Relaxed structures: amorphous Si80La20 oxynitride with 50% N

A learned potential made each cell by melting and quenching, and DFT then relaxed it at 0 K.

A cell of the glass, with its volume free (La8N30O31Si32), relaxed in r2SCAN+rVV10:
101
Lattice="10.9638 0 0 0 10.9638 0 0 0 10.9638" pbc="T T T"
La 0.169 3.125 0.051
O 2.495 5.335 0.232
O 8.826 5.79 0.248
O 4.735 6.96 0.537
N 5.505 9.51 0.578
O 8.242 10.171 0.674
O 10.881 10.202 0.732
Si 7.993 7.023 0.783
La 4.64 4.676 0.973
Si 3.299 1.302 1.125
N 1.711 1.93 1.161
O 9.707 7.986 1.307
Si 0.232 7.125 1.386
Si 9.561 9.66 1.443
O 4.391 2.433 1.609
Si 5.288 8.078 1.598
N 6.929 7.465 2.102
O 1.454 7.958 2.083
N 0.093 5.691 2.249
O 3.335 0.279 2.501
N 10.299 2.157 2.639
Si 1.07 2.198 2.768
O 8.521 4.88 2.84
N 4.249 8.067 2.927
O 7.101 0.835 2.983
N 9.52 10.212 3
Si 2.623 7.81 3.236
O 5.659 4.535 3.274
N 1.923 3.562 3.364
Si 1.162 5.057 3.501
Si 9.69 5.774 3.453
Si 10.32 0.684 3.561
La 8.022 2.899 3.6
Si 7.935 10.661 3.734
N 1.071 0.717 3.81
Si 7.501 7.687 3.776
La 4.227 2.592 3.918
N 9.14 7.291 3.892
Si 2.556 10.841 3.956
N 2.325 6.258 4.112
O 2.307 9.188 4.196
N 7.153 9.29 4.293
N 10.783 5.08 4.625
N 9.063 0.629 4.836
Si 5.997 5.166 4.774
N 6.469 6.83 5.036
N 3.641 0.407 5.16
La 4.865 8.91 5.192
O 4.419 4.861 5.438
N 7.194 4.278 5.51
Si 2.988 5.612 5.626
La 10.114 8.761 5.567
N 5.841 1.975 5.653
Si 0.204 5.459 6.218
Si 4.728 0.949 6.371
Si 8.993 0.809 6.51
Si 6.843 3 6.521
O 3.354 6.999 6.496
N 1.801 4.675 6.595
Si 7.247 7.035 6.69
N 0.523 7.024 6.773
N 8.776 7.615 6.785
O 5.532 10.56 6.786
N 8.509 2.372 6.931
O 10.521 0.429 7.014
O 9.926 4.886 7.117
O 8.093 10.567 7.138
O 6.349 8.417 7.299
O 2.009 9.101 7.266
Si 1.996 7.486 7.365
O 4.341 1.538 7.829
Si 9.477 3.477 7.786
Si 6.704 9.997 7.754
O 6.279 3.349 8.009
N 6.884 6.007 7.982
Si 0.416 1.14 8.205
N 0.096 2.829 8.153
Si 1.536 3.895 8.167
N 2.016 0.625 8.275
Si 2.443 9.945 8.613
Si 6.944 4.565 8.842
O 2.479 6.931 8.885
La 9.404 6.901 8.94
Si 3.232 1.648 9.006
N 3.972 9.459 9.018
O 8.568 4.041 9.056
N 2.605 3.179 9.214
O 0.769 5.045 9.195
La 5.205 7.244 9.269
O 9.841 9.166 9.342
N 6.471 10.377 9.393
O 10.691 0.736 9.658
O 1.418 9.547 9.801
Si 1.699 6.098 10.072
Si 10.892 10.086 10.075
O 6.079 4.819 10.18
Si 4.809 10.359 10.158
N 7.462 7.884 10.39
N 3.847 0.828 10.491
O 0.54 7.032 10.744
Si 7.073 9.488 10.744

A cell of the glass, with its volume free (La8N30O29Si31), relaxed in r2SCAN+rVV10:
98
Lattice="10.9708 0 0 0 10.9708 0 0 0 10.9708" pbc="T T T"
N 3.385 0.365 0.046
N 3.707 7.226 0.141
N 0.401 0.487 0.167
Si 5.381 7.661 0.266
Si 10.04 5.148 0.366
O 7.523 1.923 0.533
O 9.039 3.929 0.491
N 8.78 10.567 0.537
Si 1.833 1.208 0.64
O 5.303 9.232 0.814
N 0.614 4.646 0.873
La 6.871 4.258 1.023
O 6.379 6.627 0.951
Si 2.296 7.755 0.982
O 4.925 2.264 1.223
Si 4.003 10.11 1.176
O 9.528 6.394 1.398
Si 10.305 10.864 1.413
Si 7.979 0.743 1.523
N 2.591 9.296 1.772
O 10.787 9.466 2.036
O 1.927 6.67 2.221
N 9.454 0.999 2.445
N 1.76 1.237 2.389
Si 1.169 5.185 2.38
O 6.667 0.501 2.503
Si 5.213 1.286 2.519
N 4.191 10.94 2.686
O 2.136 4.005 2.954
Si 9.419 6.342 3.029
Si 2.494 10.728 3.001
O 8.077 5.399 3.247
Si 1.398 2.587 3.428
N 10.903 5.562 3.532
O 7.894 2.682 3.601
Si 9.45 1.997 3.804
N 10.8 3.021 3.898
N 9.299 7.747 3.89
La 0.754 8.295 3.856
N 5.13 2.187 3.952
O 5.947 8.323 4.401
N 1.981 10.306 4.507
Si 6.642 2.67 4.691
O 2.293 2.22 4.76
Si 7.697 5.163 4.836
N 6.249 4.345 4.934
Si 10.617 4.568 5.044
Si 3.871 2.232 5.098
O 9.44 1.191 5.23
La 5.961 10.361 5.287
O 8.953 4.236 5.388
Si 9.148 7.39 5.531
N 7.601 6.577 5.801
Si 6.076 7.461 5.753
O 3.947 0.785 5.898
N 6.905 1.627 5.947
O 3.935 3.591 6.027
N 4.643 6.471 6.05
N 1.826 7.455 5.959
Si 2.733 10.54 5.981
Si 5.083 4.808 6.126
N 10.298 6.143 6.076
O 0.493 3.935 6.306
O 3.703 9.25 6.341
N 10.045 8.595 6.425
Si 8.439 1.276 6.521
Si 0.358 7.346 6.734
Si 3.339 7.589 6.734
N 6.222 8.629 6.977
O 8.394 10.706 7.11
O 1.886 0.103 7.263
O 5.863 4.424 7.485
La 1.708 2.655 7.586
O 9.004 2.24 7.701
Si 9.376 9.518 7.724
La 9.205 4.597 8.026
O 0.527 7.505 8.341
N 3.307 7.551 8.412
Si 6.821 8.369 8.455
N 8.413 8.53 8.738
O 10.465 10.161 8.749
Si 5.604 4.031 9.043
La 1.749 9.666 9.221
N 0.244 3.233 9.317
N 4.818 2.598 9.383
O 7.123 4.223 9.635
O 4.723 5.31 9.624
N 2.002 5.382 9.603
Si 3.47 6.357 9.576
Si 0.721 6.575 9.682
O 5.964 7.946 9.712
N 10.113 5.954 9.862
La 9.422 1.642 9.988
Si 1.358 3.941 10.418
Si 4.057 2.037 10.721
N 1.03 7.823 10.815
N 2.438 2.683 10.915
La 9.401 8.388 10.929

A cell of the glass, with its volume free (La8N30O31Si32), relaxed in r2SCAN+rVV10:
101
Lattice="11.3146 0 0 0 11.3146 0 0 0 11.3146" pbc="T T T"
N 9.659 7.965 0.119
Si 0.567 3.515 0.229
O 6.921 7.811 0.488
O 2.009 6.53 0.619
Si 3.812 3.647 0.699
N 7.972 10.283 0.654
Si 3.576 6.922 1.019
Si 8.386 8.616 0.979
O 6.484 1.279 1.224
N 4.353 5.376 1.279
N 5.527 9.834 1.429
La 10.17 6.049 1.629
O 11.281 3.817 1.665
O 7.971 5.587 1.663
Si 6.851 11.075 1.729
N 3.643 3.277 2.337
N 3.721 7.787 2.548
O 8.544 8.236 2.54
O 3.149 10.449 2.475
Si 4.388 9.444 2.629
Si 4.075 4.803 2.889
O 4.942 1.183 3.328
N 7.396 0.229 3.366
N 2.044 1.341 3.388
La 6.977 6.85 3.41
Si 3.553 2.036 3.458
O 2.912 5.534 3.745
Si 2.216 11.035 3.691
La 0.427 3.074 3.845
O 10.686 5.351 3.803
O 1.141 7.157 3.816
O 5.305 4.907 3.948
Si 2.754 7.16 3.924
N 9.771 1.753 3.989
N 1.085 9.791 3.968
O 5.19 9.591 4.063
Si 8.879 0.34 4.244
Si 6.301 1.337 4.237
O 8.021 5.384 4.606
O 9.723 10.282 4.57
O 3.807 2.905 4.832
Si 11.252 6.512 4.757
O 10.334 7.873 4.843
N 6.654 2.955 4.943
Si 11.027 9.37 4.883
Si 5.117 3.769 5.233
N 3.1 10.754 5.23
N 3.089 7.973 5.4
Si 4.794 10.48 5.444
Si 2.034 9.415 5.456
Si 7.788 4.166 5.602
N 5.799 0.541 5.667
Si 9.762 2.002 5.701
N 8.531 0.775 5.979
N 0.045 1.854 6.119
O 9.206 3.51 6.125
O 0.222 5.887 6.212
O 5.539 6.919 6.347
N 0.618 9.482 6.438
N 4.921 4.386 6.74
Si 4.303 7.975 6.702
Si 7.028 0.799 6.82
N 5.067 9.494 6.782
O 7.447 5.027 7.038
O 2.569 2.398 7.271
Si 5.902 5.619 7.339
Si 1.052 1.995 7.435
La 10.118 10.73 7.646
O 7.007 2.135 7.78
O 6.928 10.841 7.834
La 10.25 5.255 7.896
N 3.592 7.963 8.228
Si 5.459 10.176 8.366
O 0.299 3.191 8.492
N 0.724 0.715 8.592
La 3.952 3.423 8.658
N 9.453 1.529 8.805
O 9.674 7.207 8.807
La 2.114 9.921 8.794
O 4.168 11.053 8.781
N 5.57 5.967 8.961
Si 7.913 2.016 9.208
Si 10.982 1.852 9.345
Si 4.107 6.828 9.344
O 11.304 9.206 9.445
N 2.932 5.611 9.502
O 8.835 9.761 9.493
N 6.149 9.519 9.85
Si 9.924 8.439 9.854
N 7.066 0.8 10.09
Si 7.55 10.501 10.27
N 7.565 3.237 10.356
O 0.235 4.996 10.677
Si 1.889 5.377 10.726
O 11.213 2.199 10.917
N 4.995 2.997 11.045
N 4.322 7.704 10.999
Si 6.452 2.07 11.108
La 6.652 5.281 11.106
N 2.247 3.754 11.31
Si 5.652 8.783 11.297

A cell of the glass, with its volume free (La8N30O29Si31), relaxed in r2SCAN+rVV10:
98
Lattice="10.6798 0 0 0 10.6798 0 0 0 10.6798" pbc="T T T"
Si 4.61 6.697 0.369
N 8.489 5.074 0.609
Si 8.623 9.311 0.585
Si 5.122 9.852 0.693
Si 9.66 6.41 0.813
Si 2.022 9.743 0.803
O 8.466 2.062 0.918
Si 9.113 3.529 0.991
O 1.877 3.874 1.06
O 1.035 8.522 1.181
Si 4.774 2.377 1.291
O 3.552 9.405 1.315
N 6.947 9.56 1.268
O 6.017 3.343 1.448
N 1.67 0.584 1.527
N 4.872 0.695 1.687
O 4.405 6.518 2.004
N 9.348 9.444 2.169
Si 3.168 0.857 2.341
N 10.077 6.777 2.415
Si 0.019 8.36 2.442
N 3.581 2.604 2.51
O 9.649 3.691 2.51
La 6.496 5.248 2.543
Si 2.236 3.647 2.685
La 10.013 1.311 2.839
Si 7.728 9.39 2.882
N 2.125 5.215 3.296
Si 3.503 6.151 3.526
O 7.509 7.865 3.528
O 1.175 2.737 3.58
O 0.892 8.951 3.705
O 3.311 0.295 3.853
N 7.658 10.652 4.008
La 10.57 5.175 4.187
O 3.134 7.625 4.176
La 5.536 1.291 4.263
O 7.119 2.881 4.408
N 4.652 5.275 4.364
N 7.459 5.462 4.559
Si 1.93 8.452 4.895
Si 7.63 7.053 4.993
Si 8.649 0.046 5.401
N 9.736 1.343 5.399
O 9.535 9.338 5.363
La 2.076 1.321 5.546
O 3.913 2.763 5.472
Si 7.327 4.069 5.481
Si 4.328 4.35 5.743
N 0.904 7.461 5.839
N 9.056 6.738 5.928
O 6.77 8.079 5.914
O 2.345 9.63 5.941
Si 10.037 8.092 6.203
N 8.85 3.927 6.406
N 5.952 4.157 6.526
Si 9.859 2.474 6.685
N 0.832 2.898 6.831
O 7.775 10.516 6.795
N 3.07 4.974 6.898
Si 6.738 9.238 7.047
O 5.307 9.912 7.047
Si 9.261 5.439 7.169
Si 1.555 4.261 7.487
N 0.285 5.44 7.485
Si 0.938 7.036 7.571
N 10.218 8.126 7.929
O 4.991 6.986 8.047
O 9.523 1.74 8.133
Si 5.947 3.571 8.099
La 3.404 9.275 8.132
O 5.544 1.944 8.15
O 3.032 1.104 8.254
Si 3.609 6.055 8.271
N 2.372 7.203 8.315
N 8.444 6.01 8.576
N 7.277 8.509 8.56
O 4.598 4.303 8.674
Si 8.835 7.683 8.894
Si 4.349 1.405 9.149
N 7.205 3.645 9.184
N 1.889 3.896 9.196
Si 6.011 7.551 9.269
La 7.664 1.234 9.46
La 0.826 1.3 9.473
Si 7.543 5.16 9.816
O 5.081 0.097 9.856
Si 3.49 4.058 9.893
O 1.892 9.964 9.875
N 3.507 5.734 10.203
O 9.232 10.418 10.249
N 6.263 6.223 10.349
N 4.03 2.521 10.412
N 4.915 8.304 10.375
Si 0.94 4.407 10.534
O 10.382 3.311 10.583
O 0.297 5.866 10.635
N 9.014 7.761 10.604

A cell of the glass, with its volume free (La7N29O29Si31), relaxed in r2SCAN+rVV10:
96
Lattice="10.7305 0 0 0 10.7305 0 0 0 10.7305" pbc="T T T"
N 1.862 4.553 0.122
N 2.441 1.835 0.341
Si 2.721 6.002 0.308
O 7.666 6.476 0.37
N 1.71 7.386 0.37
O 8.677 10.57 0.4
O 4.989 7.852 0.552
O 1.654 10.042 0.765
O 7.829 3.803 1.006
Si 9.426 3.493 1.073
O 10.154 4.995 1.217
La 9.334 7.566 1.273
Si 1.881 8.642 1.533
O 3.552 6.03 1.751
Si 7.943 10.619 1.863
O 6.934 1.165 2.006
Si 3.066 1.976 1.965
Si 4.482 7.431 1.974
O 3.817 0.506 2.091
O 4.352 2.998 2.125
N 7.398 9.051 2.139
O 9.777 2.549 2.328
N 3.301 8.614 2.487
O 0.622 8.47 2.622
O 9.142 0.095 2.973
N 2.009 2.404 3.203
N 5.655 7.225 3.206
Si 3.772 10.083 3.246
Si 6.503 8.753 3.533
Si 9.546 1.531 3.583
O 9.737 6.723 3.573
La 6.218 2.77 3.694
La 2.577 4.675 3.929
O 7.445 5.295 3.947
N 5.287 9.9 3.991
Si 0.329 7.709 4.067
Si 1.699 1.308 4.414
Si 5.97 6.034 4.361
O 0.106 1.043 4.497
O 1.42 6.61 4.495
N 2.758 10.683 4.482
Si 8.88 5.77 4.667
N 8.475 2.05 4.766
N 4.843 4.818 4.862
O 9.757 4.414 5.04
N 7.196 9.044 5.165
O 5.04 1.34 5.261
O 10.703 8.684 5.276
Si 5.932 10.373 5.546
Si 3.575 0.755 5.788
Si 9.098 3.129 5.935
N 6.056 6.752 5.902
N 8.791 6.698 6.027
N 2.239 1.757 6.064
O 1.561 4.299 6.147
La 9.262 10.291 6.22
Si 7.434 7.657 6.314
Si 4.97 5.585 6.488
O 7.81 3.836 6.625
O 6.903 0.368 6.66
O 4.338 10.385 6.787
Si 1.32 2.917 6.948
La 0.362 6.257 6.915
O 3.546 6.262 6.99
N 10.273 2.529 7.111
O 7.578 8.36 7.728
N 5.612 4.805 7.837
Si 7.084 3.876 8.087
Si 7.071 0.731 8.32
Si 3.299 7.304 8.267
N 1.695 7.765 8.269
N 8.657 0.109 8.505
N 4.509 8.388 8.523
Si 4.353 10.037 8.522
N 1.416 2.913 8.638
N 6.919 2.349 8.718
Si 10.592 2.231 8.93
O 7.928 4.796 9.158
O 2.969 10.668 9.167
N 5.769 10.707 9.173
N 3.947 3.238 9.287
Si 4.727 4.683 9.304
N 10.657 6.083 9.4
N 0.278 0.664 9.586
O 3.613 6.053 9.559
Si 0.676 7.617 9.619
La 6.617 8.396 9.82
Si 9.65 10.324 9.777
Si 2.464 3.165 9.958
N 10.176 8.728 9.979
N 10.104 3.252 10.245
Si 1.85 0.401 10.296
Si 0.189 4.816 10.419
La 5.535 2.063 10.716
N 5.663 4.646 10.659
Si 7.259 4.986 10.653

A cell of the glass, with its volume free (La8N30O31Si32), relaxed in r2SCAN+rVV10:
101
Lattice="11.1325 0 0 0 11.1325 0 0 0 11.1325" pbc="T T T"
N 4.756 6.38 0.119
La 9.153 8.067 0.052
La 0.445 2.72 0.262
O 6.715 8.188 0.462
Si 0.27 10.375 0.59
O 7.341 5.503 0.737
Si 3.532 7.424 0.797
N 1.979 6.78 0.872
O 7.605 0.364 1.021
O 4.878 3.09 1.037
Si 6.226 6.706 1
O 11.064 9.023 1.388
N 0.629 0.519 1.631
O 2.217 2.58 2.039
La 5.309 10.013 1.97
Si 3.891 2.489 2.157
N 4.242 7.989 2.218
N 3.791 0.741 2.346
O 9.209 7.304 2.383
Si 2.106 0.925 2.491
Si 7.976 0.946 2.498
O 7.983 2.539 2.627
O 10.534 2.543 2.669
N 6.497 6.685 2.715
La 0.592 7.308 2.742
O 9.028 4.856 2.838
Si 10.865 0.929 3.099
Si 8.185 6.294 3.188
N 9.328 0.24 3.357
O 4.155 3.438 3.444
Si 9.232 3.359 3.395
O 6.893 0.24 3.519
Si 5.089 7.281 3.527
N 1.198 0.592 3.947
N 2.236 8.093 4.366
N 4.389 6.041 4.486
Si 3.649 4.482 4.554
N 5.063 8.729 4.624
Si 8.161 10.954 4.631
N 2.043 5.137 4.845
N 8.064 6.37 4.852
N 9.55 3.154 5.013
N 7.823 9.383 5.029
Si 2.803 6.662 5.132
Si 3.393 8.928 5.355
Si 1.809 0.563 5.548
O 2.429 2.095 5.585
Si 8.314 7.805 5.652
O 8.208 0.903 5.831
Si 6.264 9.104 5.873
N 3.072 10.531 5.944
O 4.241 3.857 5.982
O 9.924 7.866 6.031
Si 8.419 2.545 6.108
O 7.065 3.361 6.256
La 0.345 4.126 6.367
La 6.251 5.451 6.474
O 0.578 0.443 6.56
N 3.401 7.554 6.569
Si 3.294 2.775 6.822
N 7.027 7.836 6.81
N 5.616 10.124 7.01
O 0.948 6.96 7.199
Si 4.202 10.952 7.26
Si 10.524 7.38 7.458
N 4.094 1.511 7.608
O 9.219 2.671 7.562
N 2.162 3.624 7.733
O 10.046 5.776 7.757
Si 2.366 7.416 7.91
O 10.158 8.521 8.515
O 2.003 8.885 8.524
La 11.078 10.706 8.49
O 5.359 6.309 8.573
La 6.155 8.541 8.946
N 3.81 10.611 9.001
Si 9.317 2.535 9.171
Si 3.796 1.176 9.322
N 2.727 6.499 9.298
O 10.734 1.803 9.395
Si 2.505 3.544 9.407
Si 9.761 5.658 9.41
N 8.186 6.32 9.591
N 4.14 4.104 9.667
Si 4.289 5.799 9.669
O 8.252 1.476 9.833
Si 2.68 9.646 9.84
O 7.77 9.976 9.926
N 2.495 1.947 10.016
N 9.278 4.043 10.003
O 5.194 1.558 10.13
O 6.648 3.746 10.178
N 10.894 6.509 10.315
N 1.454 4.417 10.394
Si 7.748 4.895 10.413
Si 1.404 6.091 10.528
N 1.31 10.326 10.464
Si 5.2 3.131 10.561
Si 8.333 0.113 10.677
O 3.613 8.831 10.944
O 9.889 10.788 11.04
